Relaxed crystal structures

Cu2ZnSiTe4 (I-42m), relaxed in HSEsol:
{"group": "I-42m", "cell": {"a": 5.93, "c": 11.818}, "sites": [["Cu", "4d", 0, 0.5, 0.25], ["Zn", "2a", 0, 0, 0], ["Si", "2b", 0, 0, 0.5], ["Te", "8i", 0.2407, 0.2407, 0.3713]]}

MgZnS2 (P-4m2), relaxed in HSEsol:
{"group": "P-4m2", "cell": {"a": 3.883, "c": 5.524}, "sites": [["Mg", "1a", 0, 0, 0], ["Zn", "1c", 0.5, 0.5, 0.5], ["S", "2g", 0, 0.5, 0.2629]]}

MgZnS2 (Pna21), relaxed in HSEsol:
{"group": "Pna2_1", "cell": {"a": 6.753, "b": 7.819, "c": 6.309}, "sites": [["Mg", "4a", 0.0871, 0.1234, 0], ["Zn", "4a", 0.08, 0.6259, 0.0031], ["S", "4a", 0.0913, 0.1323, 0.3872], ["S", "4a", 0.0739, 0.6182, 0.372]]}

Hg2ZnS3 (Cmc21), relaxed in HSEsol:
{"group": "Cmc2_1", "cell": {"a": 12.046, "b": 6.961, "c": 6.56}, "sites": [["Hg", "8b", 0.1629, 0.1706, 0], ["Zn", "4a", 0, 0.3388, 0.4999], ["S", "4a", 0, 0.3552, 0.8559], ["S", "8b", 0.1568, 0.1764, 0.3866]]}

ZnBe2Te3 (Cc), relaxed in HSEsol:
{"group": "Cc", "cell": {"a": 7.032, "b": 12.218, "c": 7.022, "beta": 109.19}, "sites": [["Zn", "4a", 0, 0.0859, 0], ["Be", "4a", 0.0006, 0.4169, 0.0014], ["Be", "4a", 0.0012, 0.2541, 0.5019], ["Te", "4a", 0.1074, 0.4182, 0.3688], ["Te", "4a", 0.1334, 0.2605, 0.8706], ["Te", "4a", 0.1375, 0.0937, 0.3913]]}

Hg2Cd2ZnSe5 (I-4m2), relaxed in HSEsol:
{"group": "I-4m2", "cell": {"a": 4.228, "c": 30.16}, "sites": [["Hg", "4e", 0, 0, 0.1979], ["Cd", "4e", 0, 0, 0.4056], ["Zn", "2a", 0, 0, 0], ["Se", "2c", 0, 0.5, 0.25], ["Se", "4f", 0, 0.5, 0.0429], ["Se", "4f", 0, 0.5, 0.6458]]}

Hg2Cd2ZnSe5 (C2), relaxed in HSEsol:
{"group": "C2", "cell": {"a": 13.369, "b": 5.997, "c": 9.461, "beta": 134.96}, "sites": [["Zn", "2a", 0, 0, 0], ["Hg", "4c", 0.3992, 0.0006, 0.1939], ["Cd", "4c", 0.2039, 0.0014, 0.6026], ["Se", "4c", 0.1911, 0.2349, 0.099], ["Se", "4c", 0.0946, 0.7679, 0.285], ["Se", "2b", 0, 0.2494, 0.5]]}
